Relaxed structures: RuRh5Al6

In RuRh5Al6, one Al atom in 12 (next to 6 Rh and 2 Ru) was replaced by Ga, Ge or Sn. All runs used one cell of 24 atoms, in which the atoms and the lattice relaxed.

RuRh5Al6 (Immm), relaxed in r2SCAN+SOC:
{"group": "Immm", "cell": {"a": 4.208, "b": 5.955, "c": 12.617}, "sites": [["Al", "4h", 0, 0.2536, 0.5], ["Al", "8l", 0, 0.2482, 0.1652], ["Rh", "2d", 0, 0.5, 0], ["Rh", "4i", 0, 0, 0.3333], ["Rh", "4j", 0, 0.5, 0.3309], ["Ru", "2a", 0, 0, 0]]}

RuRh5Al6 (Immm), relaxed in HSE06:
{"group": "Immm", "cell": {"a": 4.194, "b": 5.935, "c": 12.576}, "sites": [["Al", "4h", 0, 0.254, 0.5], ["Al", "8l", 0, 0.248, 0.165], ["Rh", "2d", 0, 0.5, 0], ["Rh", "4i", 0, 0, 0.3332], ["Rh", "4j", 0, 0.5, 0.3308], ["Ru", "2a", 0, 0, 0]]}

RuRh5Al6 (started in Immm), relaxed in HISS:
{"group": "C2/m", "cell": {"a": 7.241, "b": 12.529, "c": 4.178, "beta": 125.23}, "sites": [["Al", "4i", 0.2459, 0, 0.7459], ["Al", "8j", 0.2479, 0.1649, 0.2479], ["Rh", "2d", 0, 0.5, 0.5], ["Rh", "4g", 0, 0.3332, 0], ["Rh", "4h", 0, 0.1692, 0.5], ["Ru", "2a", 0, 0, 0]]}

Ga substituting for Al (next to 6 Rh and 2 Ru) in RuRh5Al6 (Immm), 1 in 12, relaxed in r2SCAN:
24
Lattice="-2.1047 -2.9793 6.3128 2.1047 2.9793 6.3128 -4.209 5.9582 0" pbc="T T T"
Al 0 1.479 2.083
Rh -2.103 2.978 2.107
Al -4.216 4.478 2.096
Rh -0.002 0.002 4.208
Al -2.098 1.502 4.217
Rh -4.21 2.982 4.174
Rh 0.001 2.979 4.179
Al -2.105 4.458 4.228
Rh -2.104 -0.001 6.313
Ga -4.209 1.51 6.313
Al 0 1.512 6.313
Ru -6.309 2.975 6.313
Ru -2.11 2.976 6.313
Al 0 4.434 6.313
Al -4.209 4.463 6.313
Rh -2.105 5.957 6.313
Rh -0.002 0.002 8.418
Al -2.098 1.502 8.409
Rh 0.001 2.979 8.446
Al -2.105 4.458 8.398
Rh -4.21 2.982 8.452
Al 0 1.479 10.542
Rh -2.103 2.978 10.519
Al -4.216 4.478 10.53

Ga substituting for Al (next to 6 Rh and 2 Ru) in RuRh5Al6 (Immm), 1 in 12, relaxed in PBEsol:
24
Lattice="-2.1007 -2.9734 6.3001 2.1007 2.9734 6.3001 -4.2009 5.9465 0" pbc="T T T"
Al 0 1.476 2.08
Rh -2.099 2.973 2.101
Al -4.207 4.469 2.092
Rh -0.001 0.002 4.2
Al -2.094 1.499 4.208
Rh -4.202 2.975 4.166
Rh 0.001 2.974 4.171
Al -2.101 4.449 4.219
Rh -2.101 -0.001 6.3
Ga -4.201 1.506 6.3
Al 0 1.508 6.3
Ru -6.296 2.969 6.3
Ru -2.106 2.97 6.3
Al 0 4.427 6.3
Al -4.201 4.454 6.3
Rh -2.1 5.945 6.3
Rh -0.001 0.002 8.401
Al -2.094 1.499 8.392
Rh -4.202 2.975 8.434
Rh 0.001 2.974 8.429
Al -2.101 4.449 8.382
Al 0 1.476 10.52
Rh -2.099 2.973 10.499
Al -4.207 4.469 10.509

Ga substituting for Al (next to 6 Rh and 2 Ru) in RuRh5Al6 (Immm), 1 in 12, relaxed in r2SCAN+SOC:
24
Lattice="-2.1048 -2.9795 6.313 2.1048 2.9795 6.313 -4.2091 5.9588 0" pbc="T T T"
Al 0 1.479 2.083
Rh -2.103 2.978 2.107
Al -4.216 4.478 2.096
Rh -0.002 0.002 4.208
Al -2.098 1.502 4.217
Rh -4.21 2.982 4.174
Rh 0.001 2.979 4.18
Al -2.105 4.458 4.228
Rh -2.104 -0.001 6.313
Ga -4.209 1.51 6.313
Al 0 1.512 6.313
Ru -6.309 2.975 6.313
Ru -2.11 2.976 6.313
Al 0 4.435 6.313
Al -4.209 4.463 6.313
Rh -2.105 5.957 6.313
Rh -0.002 0.002 8.418
Al -2.098 1.502 8.409
Rh 0.001 2.979 8.446
Al -2.105 4.458 8.398
Rh -4.21 2.982 8.452
Al 0 1.479 10.543
Rh -2.103 2.978 10.519
Al -4.216 4.478 10.53

Ga substituting for Al (next to 6 Rh and 2 Ru) in RuRh5Al6 (Immm), 1 in 12, relaxed in HSE06:
24
Lattice="-2.0983 -2.9699 6.2936 2.0983 2.9699 6.2936 -4.1961 5.9394 0" pbc="T T T"
Ru -4.195 5.938 0
Al 0 1.473 2.075
Rh -2.097 2.966 2.104
Al -4.202 4.466 2.085
Rh -0.002 0.002 4.194
Al -2.092 1.498 4.208
Rh -4.197 2.974 4.157
Rh 0.001 2.97 4.165
Al -2.098 4.443 4.217
Rh -2.095 -0.003 6.294
Ga -4.196 1.506 6.294
Al 0 1.509 6.294
Ru -2.1 2.969 6.294
Al -4.196 4.444 6.294
Al 0 4.42 6.294
Rh -2.101 5.937 6.294
Rh -0.002 0.002 8.393
Al -2.092 1.498 8.379
Rh -4.197 2.974 8.43
Rh 0.001 2.97 8.423
Al -2.098 4.443 8.37
Al 0 1.473 10.512
Rh -2.097 2.966 10.483
Al -4.202 4.466 10.502

Ga substituting for Al (next to 6 Rh and 2 Ru) in RuRh5Al6 (Immm), 1 in 12, relaxed in HISS:
24
Lattice="-2.0905 -2.9595 6.2691 2.0905 2.9595 6.2691 -4.1797 5.9181 0" pbc="T T T"
Ru -4.178 5.917 0
Al 0 1.468 2.066
Rh -2.088 2.956 2.096
Al -4.185 4.45 2.076
Rh -4.181 2.963 4.142
Rh 0.001 2.959 4.149
Rh -0.001 0.002 4.177
Al -2.085 1.493 4.193
Al -2.09 4.426 4.202
Rh -2.087 -0.002 6.269
Ga -4.18 1.502 6.269
Al 0 1.505 6.269
Ru -2.091 2.958 6.269
Al -4.18 4.426 6.269
Al 0 4.404 6.269
Rh -2.093 5.916 6.269
Al -2.085 1.493 8.345
Al -2.09 4.426 8.336
Rh -0.001 0.002 8.361
Rh -4.181 2.963 8.396
Rh 0.001 2.959 8.389
Rh -2.088 2.956 10.443
Al 0 1.468 10.472
Al -4.185 4.45 10.463

Ge substituting for Al (next to 6 Rh and 2 Ru) in RuRh5Al6 (Immm), 1 in 12, relaxed in r2SCAN:
24
Lattice="-2.1036 -2.9828 6.3176 2.1036 2.9828 6.3176 -4.2073 5.9657 0" pbc="T T T"
Al 0 1.48 2.083
Rh -2.103 2.996 2.092
Al -4.23 4.483 2.117
Rh -0.001 0.001 4.212
Al -2.081 1.504 4.198
Rh -4.206 2.977 4.187
Rh -0.001 2.986 4.192
Al -2.104 4.463 4.231
Rh -2.124 0.004 6.318
Ge -4.207 1.52 6.318
Al -0.001 1.513 6.318
Ru -6.276 2.961 6.318
Ru -2.139 2.962 6.318
Al -0.001 4.416 6.318
Al -4.206 4.498 6.318
Rh -2.083 5.969 6.318
Rh -0.001 0.001 8.423
Al -2.081 1.504 8.437
Rh -4.206 2.977 8.448
Rh -0.001 2.986 8.444
Al -2.104 4.463 8.405
Rh -2.103 2.996 10.543
Al -4.23 4.483 10.518
Al 0 1.48 10.552

Ge substituting for Al (next to 6 Rh and 2 Ru) in RuRh5Al6 (Immm), 1 in 12, relaxed in PBEsol:
24
Lattice="-2.0995 -2.9769 6.3058 2.0995 2.9769 6.3058 -4.199 5.9538 0" pbc="T T T"
Al 0 1.478 2.08
Rh -2.099 2.99 2.087
Al -4.221 4.473 2.113
Rh -0.001 0.001 4.204
Al -2.078 1.5 4.19
Rh -4.197 2.97 4.179
Rh -0.002 2.98 4.184
Al -2.1 4.454 4.222
Rh -2.121 0.005 6.306
Ge -4.198 1.516 6.306
Al -0.001 1.509 6.306
Ru -6.262 2.954 6.306
Ru -2.136 2.955 6.306
Al -0.001 4.409 6.306
Al -4.198 4.489 6.306
Rh -2.078 5.958 6.306
Rh -0.001 0.001 8.407
Al -2.078 1.5 8.421
Rh -4.197 2.97 8.432
Rh -0.002 2.98 8.427
Al -2.1 4.454 8.39
Al 0 1.478 10.532
Rh -2.099 2.99 10.524
Al -4.221 4.473 10.499

Ge substituting for Al (next to 6 Rh and 2 Ru) in RuRh5Al6 (Immm), 1 in 12, relaxed in r2SCAN+SOC:
24
Lattice="-2.1036 -2.9831 6.3179 2.1036 2.9831 6.3179 -4.2074 5.9663 0" pbc="T T T"
Al 0 1.481 2.083
Rh -2.103 2.996 2.092
Al -4.23 4.483 2.117
Rh -0.001 0.001 4.212
Al -2.081 1.504 4.198
Rh -4.206 2.977 4.187
Rh -0.001 2.986 4.192
Al -2.104 4.463 4.231
Rh -2.124 0.004 6.318
Ge -4.207 1.52 6.318
Al -0.001 1.513 6.318
Ru -6.276 2.961 6.318
Ru -2.139 2.962 6.318
Al -0.001 4.417 6.318
Al -4.207 4.499 6.318
Rh -2.083 5.97 6.318
Rh -0.001 0.001 8.424
Al -2.081 1.504 8.438
Rh -4.206 2.977 8.448
Rh -0.001 2.986 8.444
Al -2.104 4.463 8.405
Rh -2.103 2.996 10.544
Al -4.23 4.483 10.519
Al 0 1.481 10.553

Ge substituting for Al (next to 6 Rh and 2 Ru) in RuRh5Al6 (Immm), 1 in 12, relaxed in HSE06:
24
Lattice="-2.0961 -2.973 6.2957 2.0961 2.973 6.2957 -4.1933 5.9468 0" pbc="T T T"
Al 0 1.475 2.073
Rh -2.096 2.984 2.088
Al -4.215 4.47 2.106
Rh -0.001 0.001 4.196
Al -2.075 1.5 4.188
Rh -4.192 2.968 4.171
Rh -0.001 2.976 4.174
Al -2.097 4.448 4.219
Rh -2.115 0.004 6.296
Ge -4.192 1.519 6.296
Al -0.001 1.51 6.296
Ru -6.257 2.953 6.296
Ru -2.129 2.954 6.296
Al -0.001 4.402 6.296
Al -4.192 4.481 6.296
Rh -2.077 5.951 6.296
Rh -0.001 0.001 8.395
Al -2.075 1.5 8.404
Rh -4.192 2.968 8.42
Rh -0.001 2.976 8.417
Al -2.097 4.448 8.373
Al 0 1.475 10.519
Rh -2.096 2.984 10.504
Al -4.215 4.47 10.485

Ge substituting for Al (next to 6 Rh and 2 Ru) in RuRh5Al6 (Immm), 1 in 12, relaxed in HISS:
24
Lattice="-2.0882 -2.9618 6.2707 2.0882 2.9618 6.2707 -4.1778 5.9247 0" pbc="T T T"
Al 0 1.469 2.064
Rh -2.088 2.973 2.08
Al -4.199 4.453 2.097
Rh -0.001 0.001 4.178
Al -2.068 1.495 4.172
Rh -4.177 2.956 4.158
Rh -0.001 2.964 4.158
Al -2.09 4.431 4.203
Rh -2.108 0.005 6.271
Ge -4.177 1.514 6.271
Al -0.001 1.504 6.271
Ru -6.236 2.943 6.271
Ru -2.119 2.943 6.271
Al -0.001 4.385 6.271
Al -4.177 4.464 6.271
Rh -2.07 5.929 6.271
Al -2.09 4.431 8.339
Rh -0.001 0.001 8.363
Al -2.068 1.495 8.369
Rh -4.177 2.956 8.384
Rh -0.001 2.964 8.383
Al -4.199 4.453 10.445
Al 0 1.469 10.478
Rh -2.088 2.973 10.461

Sn substituting for Al (next to 6 Rh and 2 Ru) in RuRh5Al6 (Immm), 1 in 12, relaxed in r2SCAN:
24
Lattice="-2.1203 -3.0021 6.3516 2.1203 3.0021 6.3516 -4.2437 6.0063 0" pbc="T T T"
Al 0 1.491 2.108
Al -4.277 4.528 2.12
Rh -2.12 2.978 2.154
Rh 0 0.002 4.232
Al -2.088 1.504 4.233
Rh -4.244 3.027 4.176
Rh 0 3.005 4.21
Al -2.123 4.494 4.25
Rh -2.086 -0.019 6.352
Sn -4.243 1.509 6.352
Al 0 1.525 6.352
Ru -2.099 3.018 6.352
Ru 2.097 3.019 6.352
Al -4.243 4.513 6.352
Al -0.001 4.459 6.352
Rh -2.158 5.988 6.352
Rh 0 0.002 8.471
Al -2.088 1.504 8.47
Rh -4.244 3.027 8.527
Rh 0 3.005 8.494
Al -2.123 4.494 8.453
Rh -2.12 2.978 10.55
Al 0 1.491 10.595
Al -4.277 4.528 10.583

Sn substituting for Al (next to 6 Rh and 2 Ru) in RuRh5Al6 (Immm), 1 in 12, relaxed in PBEsol:
24
Lattice="-2.1159 -2.996 6.3395 2.1159 2.996 6.3395 -4.2345 5.9938 0" pbc="T T T"
Al 0 1.489 2.105
Rh -2.116 2.972 2.15
Al -4.266 4.518 2.115
Rh 0 0.001 4.224
Al -2.085 1.5 4.226
Rh -4.235 3.021 4.168
Rh -0.001 2.999 4.202
Al -2.118 4.485 4.241
Rh -2.082 -0.02 6.339
Sn -4.234 1.506 6.339
Al 0 1.521 6.339
Ru -2.094 3.011 6.339
Ru 2.093 3.013 6.339
Al -4.234 4.502 6.339
Al -0.001 4.453 6.339
Rh -2.153 5.975 6.339
Al -2.118 4.485 8.438
Rh 0 0.001 8.455
Al -2.085 1.5 8.453
Rh -4.235 3.021 8.511
Rh -0.001 2.999 8.477
Rh -2.116 2.972 10.529
Al 0 1.489 10.574
Al -4.266 4.518 10.564

Sn substituting for Al (next to 6 Rh and 2 Ru) in RuRh5Al6 (Immm), 1 in 12, relaxed in r2SCAN+SOC:
24
Lattice="-2.1203 -3.0023 6.3521 2.1203 3.0023 6.3521 -4.2436 6.0067 0" pbc="T T T"
Al 0 1.491 2.108
Al -4.277 4.528 2.121
Rh -2.12 2.978 2.154
Rh 0 0.002 4.232
Al -2.088 1.504 4.234
Rh -4.244 3.027 4.177
Rh 0 3.005 4.21
Al -2.123 4.495 4.25
Rh -2.086 -0.019 6.352
Sn -4.243 1.509 6.352
Al 0 1.525 6.352
Ru -2.099 3.018 6.352
Ru 2.098 3.02 6.352
Al -4.243 4.513 6.352
Al -0.001 4.459 6.352
Rh -2.158 5.989 6.352
Rh 0 0.002 8.472
Al -2.088 1.504 8.471
Rh -4.244 3.027 8.527
Rh 0 3.005 8.494
Al -2.123 4.495 8.454
Al 0 1.491 10.596
Rh -2.12 2.978 10.551
Al -4.277 4.528 10.583

Sn substituting for Al (next to 6 Rh and 2 Ru) in RuRh5Al6 (Immm), 1 in 12, relaxed in HSE06:
24
Lattice="-2.113 -2.9924 6.3294 2.113 2.9924 6.3294 -4.2304 5.9878 0" pbc="T T T"
Al 0 1.485 2.096
Rh -2.113 2.968 2.147
Al -4.264 4.515 2.111
Rh -0.001 0.002 4.216
Al -2.08 1.502 4.221
Rh -4.231 3.018 4.16
Rh 0 2.995 4.192
Al -2.116 4.479 4.238
Rh -2.079 -0.018 6.329
Sn -4.23 1.506 6.329
Al 0 1.523 6.329
Ru -2.092 3.008 6.329
Ru 2.09 3.01 6.329
Al -0.002 4.44 6.329
Al -4.229 4.499 6.329
Rh -2.152 5.97 6.329
Rh -0.001 0.002 8.443
Al -2.08 1.502 8.438
Al -2.116 4.479 8.42
Rh -4.231 3.018 8.498
Rh 0 2.995 8.467
Rh -2.113 2.968 10.512
Al -4.264 4.515 10.548
Al 0 1.485 10.563

Sn substituting for Al (next to 6 Rh and 2 Ru) in RuRh5Al6 (Immm), 1 in 12, relaxed in HISS:
24
Lattice="-2.1054 -2.9813 6.3051 2.1054 2.9813 6.3051 -4.2145 5.9653 0" pbc="T T T"
Al 0 1.479 2.087
Rh -2.106 2.958 2.138
Al -4.248 4.497 2.102
Rh -4.215 3.006 4.147
Rh -0.001 0.002 4.199
Al -2.073 1.497 4.205
Rh 0 2.983 4.177
Al -2.108 4.462 4.223
Rh -2.073 -0.017 6.305
Sn -4.214 1.499 6.305
Al 0 1.518 6.305
Ru -2.084 2.997 6.305
Ru 2.083 2.998 6.305
Al -0.002 4.422 6.305
Al -4.213 4.482 6.305
Rh -2.142 5.949 6.305
Rh -0.001 0.002 8.412
Al -2.073 1.497 8.405
Rh 0 2.983 8.433
Al -2.108 4.462 8.387
Rh -4.215 3.006 8.463
Al 0 1.479 10.523
Rh -2.106 2.958 10.472
Al -4.248 4.497 10.508
